Relaxed crystal structures

CaSmAl4 (F-43m), relaxed in r2SCAN:
{"group": "F-43m", "cell": {"a": 7.958}, "sites": [["Ca", "4a", 0, 0, 0], ["Sm", "4c", 0.25, 0.25, 0.25], ["Al", "16e", 0.6247, 0.6247, 0.6247]]}

CaSmGa2Al2 (Imm2), relaxed in r2SCAN:
{"group": "Imm2", "cell": {"a": 5.668, "b": 5.499, "c": 7.857}, "sites": [["Ca", "2a", 0, 0, 0], ["Sm", "2b", 0, 0.5, 0.2506], ["Al", "4d", 0, 0.25, 0.6252], ["Ga", "4c", 0.2492, 0, 0.3755]]}

BaSmAl4 (F-43m), relaxed in r2SCAN:
{"group": "F-43m", "cell": {"a": 8.197}, "sites": [["Ba", "4a", 0, 0, 0], ["Sm", "4c", 0.25, 0.25, 0.25], ["Al", "16e", 0.6244, 0.6244, 0.6244]]}

SmMgAl4 (F-43m), relaxed in r2SCAN:
{"group": "F-43m", "cell": {"a": 7.817}, "sites": [["Mg", "4a", 0, 0, 0], ["Sm", "4c", 0.25, 0.25, 0.25], ["Al", "16e", 0.625, 0.625, 0.625]]}

CaSmGa4 (F-43m), relaxed in r2SCAN:
{"group": "F-43m", "cell": {"a": 7.851}, "sites": [["Ca", "4a", 0, 0, 0], ["Sm", "4c", 0.25, 0.25, 0.25], ["Ga", "16e", 0.6249, 0.6249, 0.6249]]}
